Relaxed structures: Ti2CSb

Films of Ti2CSb with (10-10) faces were cut to different thicknesses. Each has the bulk's composition, and bare surfaces. Indices refer to the conventional cell of the ordered crystal (P63/mmc). The in-plane lattice was held at the bulk's, and all atoms relaxed.

The (10-10) surface of Ti2CSb (P63/mmc), 5.6 Å film, relaxed in r2SCAN:
16
Lattice="3.2388 0 0 0 13.1426 0 0 0 17.6251" pbc="T T F"
Sb 0 3.286 6.46
Ti 0 7.158 6.641
Ti 0 12.555 6.641
Sb 0 9.857 7.318
C 1.619 0.253 7.507
C 1.619 6.318 7.507
Ti 0 1.291 8.543
Ti 0 5.28 8.543
Ti 1.619 7.862 9.082
Ti 1.619 11.852 9.082
C 0 6.825 10.118
C 0 12.889 10.118
Sb 1.619 3.286 10.307
Ti 1.619 0.587 10.985
Ti 1.619 5.984 10.985
Sb 1.619 9.857 11.165

The (10-10) surface of Ti2CSb (P63/mmc), 5.6 Å film, relaxed in PBEsol:
16
Lattice="3.2043 0 0 0 13.0841 0 0 0 17.6251" pbc="T T F"
Sb 0 3.271 6.503
Ti 0 7.137 6.653
Ti 0 12.489 6.653
Sb 0 9.813 7.374
C 1.602 0.277 7.511
C 1.602 6.265 7.511
Ti 0 1.274 8.563
Ti 0 5.268 8.563
Ti 1.602 7.816 9.062
Ti 1.602 11.81 9.062
C 0 6.819 10.114
C 0 12.807 10.114
Sb 1.602 3.271 10.251
Ti 1.602 0.595 10.972
Ti 1.602 5.947 10.972
Sb 1.602 9.813 11.122

The (10-10) surface of Ti2CSb (P63/mmc), 8.3 Å film, relaxed in r2SCAN:
24
Lattice="3.2388 0 0 0 13.1426 0 0 0 20.4001" pbc="T T F"
Sb 0 3.286 6.386
Ti 0 7.573 6.708
Ti 0 12.141 6.708
C 1.619 6.583 7.425
C 1.619 13.131 7.425
Sb 0 9.857 8.089
Ti 0 1.074 8.362
Ti 0 5.497 8.362
Sb 1.619 3.286 9.161
Ti 1.619 7.716 9.323
Ti 1.619 11.998 9.323
C 0 0 10.2
C 0 6.571 10.2
Ti 1.619 1.144 11.077
Ti 1.619 5.427 11.077
Sb 1.619 9.857 11.239
Ti 0 7.645 12.039
Ti 0 12.069 12.039
Sb 0 3.286 12.311
C 1.619 0.011 12.975
C 1.619 6.56 12.975
Ti 0 1.002 13.692
Ti 0 5.57 13.692
Sb 0 9.857 14.014

The (10-10) surface of Ti2CSb (P63/mmc), 8.3 Å film, relaxed in PBEsol:
24
Lattice="3.2043 0 0 0 13.0841 0 0 0 20.4001" pbc="T T F"
Sb 0 3.271 6.43
Ti 0 7.537 6.729
Ti 0 12.089 6.729
C 1.602 0.007 7.448
C 1.602 6.535 7.448
Sb 0 9.813 8.111
Ti 0 1.075 8.389
Ti 0 5.467 8.389
Sb 1.602 3.271 9.191
Ti 1.602 7.676 9.325
Ti 1.602 11.95 9.325
C 0 0 10.2
C 0 6.542 10.2
Ti 1.602 1.134 11.075
Ti 1.602 5.408 11.075
Sb 1.602 9.813 11.209
Ti 0 7.617 12.011
Ti 0 12.009 12.011
Sb 0 3.271 12.289
C 1.602 6.549 12.952
C 1.602 13.077 12.952
Ti 0 0.995 13.671
Ti 0 5.547 13.671
Sb 0 9.813 13.97

The (10-10) surface of Ti2CSb (P63/mmc), 13.9 Å film, relaxed in r2SCAN:
40
Lattice="3.2388 0 0 0 13.1426 0 0 0 25.9502" pbc="T T F"
Sb 0 3.286 6.327
Ti 0 7.471 6.651
Ti 0 12.243 6.651
C 1.619 0.027 7.434
C 1.619 6.544 7.434
Sb 0 9.857 7.865
Ti 0 1.067 8.398
Ti 0 5.505 8.398
Sb 1.619 3.286 9.033
Ti 1.619 7.738 9.29
Ti 1.619 11.975 9.29
C 0 6.626 10.219
C 0 13.088 10.219
Ti 1.619 1.053 11.123
Ti 1.619 5.518 11.123
Sb 1.619 9.857 11.064
Sb 0 3.286 11.94
Ti 0 7.707 12.074
Ti 0 12.007 12.074
C 1.619 0 12.975
C 1.619 6.571 12.975
Ti 0 1.136 13.876
Ti 0 5.436 13.876
Sb 0 9.857 14.01
Ti 1.619 7.624 14.828
Ti 1.619 12.09 14.828
Sb 1.619 3.286 14.886
C 0 0.054 15.731
C 0 6.517 15.731
Ti 1.619 1.167 16.66
Ti 1.619 5.404 16.66
Sb 1.619 9.857 16.917
Ti 0 7.638 17.553
Ti 0 12.076 17.553
Sb 0 3.286 18.086
C 1.619 6.598 18.516
C 1.619 13.115 18.516
Ti 0 0.9 19.299
Ti 0 5.672 19.299
Sb 0 9.857 19.624

The (10-10) surface of Ti2CSb (P63/mmc), 13.9 Å film, relaxed in PBEsol:
40
Lattice="3.2043 0 0 0 13.0841 0 0 0 25.9502" pbc="T T F"
Sb 0 3.271 6.401
Ti 0 7.466 6.717
Ti 0 12.16 6.717
C 1.602 0.034 7.487
C 1.602 6.508 7.487
Sb 0 9.813 7.977
Ti 0 1.067 8.45
Ti 0 5.475 8.45
Sb 1.602 3.271 9.101
Ti 1.602 7.698 9.334
Ti 1.602 11.928 9.334
C 0 6.589 10.25
C 0 13.037 10.25
Ti 1.602 1.057 11.143
Ti 1.602 5.485 11.143
Sb 1.602 9.813 11.092
Sb 0 3.271 11.964
Ti 0 7.669 12.084
Ti 0 11.957 12.084
C 1.602 0 12.975
C 1.602 6.542 12.975
Ti 0 1.127 13.866
Ti 0 5.415 13.866
Sb 0 9.813 13.986
Ti 1.602 7.599 14.807
Ti 1.602 12.027 14.807
Sb 1.602 3.271 14.859
C 0 0.047 15.7
C 0 6.495 15.7
Ti 1.602 1.156 16.616
Ti 1.602 5.386 16.616
Sb 1.602 9.813 16.849
Ti 0 7.609 17.5
Ti 0 12.017 17.5
Sb 0 3.271 17.973
C 1.602 6.576 18.463
C 1.602 13.05 18.463
Ti 0 0.924 19.233
Ti 0 5.618 19.233
Sb 0 9.813 19.549
